Orthorhombic K4Pd2H6BrCl from first principles

K4Pd2H6BrCl was derived from K2PdF3Cl (Amm2; itself a constructed crystal) by replacing F by H, then replacing 50% of the Cl by Br in an ordered pattern.

HSE06: hybrid DFT (VASP), gave the structure
r2SCAN: meta-GGA DFT (VASP), relaxed for itself
PET-OMat-S: machine-learned potential, relaxed for itself
rSCAN: meta-GGA DFT (VASP), at the HSE06 geometry

Computing times, on virtual CPUs of a shared Intel Xeon server
Method | k-points | One run
HSE06 (VASP) | 2×2×2 | 7.1 min on 4 CPUs
r2SCAN (VASP) | 5×5×5 | 4.6 min on 2 CPUs
rSCAN (VASP) | 5×5×5 | 11 min on 1 CPU
TM (VASP) | 5×5×5 | 59 min on 1 CPU
HSE03 (VASP) | 2×2×2 | 4.6 min on 4 CPUs
PET-OMat-S | n/a | under 1 s on 1 CPU
One run is the wall time to compute the 14-atom cell from scratch, at fixed geometry with those k-points, plus any analysis of its bands, orbitals and charges, which differs between methods. Semilocal runs correct the energies, forces and stresses of HSE06 (VASP) and HSE03 (VASP) for a coarse k-mesh, and a single run's time leaves them out.

The formation energy's elemental references include the Br2 molecule. The HSE06 k-mesh is coarse, which can put its gap about 0.05 eV off.

Property | Method and value
Band gap (eV) | HSE06 gives 3.60, r2SCAN gives 2.52, rSCAN gives 2.53
Formation energy (eV/atom) | HSE06 gives −0.673, r2SCAN gives −0.695, PET-OMat-S gives −0.620
Volume per atom (Å³) | HSE06 gives 19.89, r2SCAN gives 19.00, PET-OMat-S gives 20.13
Bulk modulus (GPa) | PET-OMat-S gives 11
Harmonic-mean electron mass (m_e) | r2SCAN gives 0.730

In HSE06 the gap is nearly direct in this ordered cell; the valence edge is mainly Pd d.

At 0 K, PET-OMat-S finds no imaginary vibration at the zone centre.

data_K4Pd2H6BrCl
_symmetry_space_group_name_H-M 'Imm2'
_symmetry_Int_Tables_number 44
_cell_length_a 7.888
_cell_length_b 9.34
_cell_length_c 7.56
_cell_angle_alpha 90
_cell_angle_beta 90
_cell_angle_gamma 90
loop_
_atom_site_label
_atom_site_fract_x
_atom_site_fract_y
_atom_site_fract_z
H1 0 0 0.3139
H2 0.5 0 0.2949
H3 0 0.176 0.5054
H4 0 0.3242 0.9884
Br1 0 0 0.8634
Cl1 0 0.5 0.325
K1 0.2445 0.2345 0.2369
Pd1 0 0 0.5195
Pd2 0 0.5 0.0008

K has 1 Br at 3.34, 1 Cl at 3.21 and 6 H at 2.80 to 3.01 Å.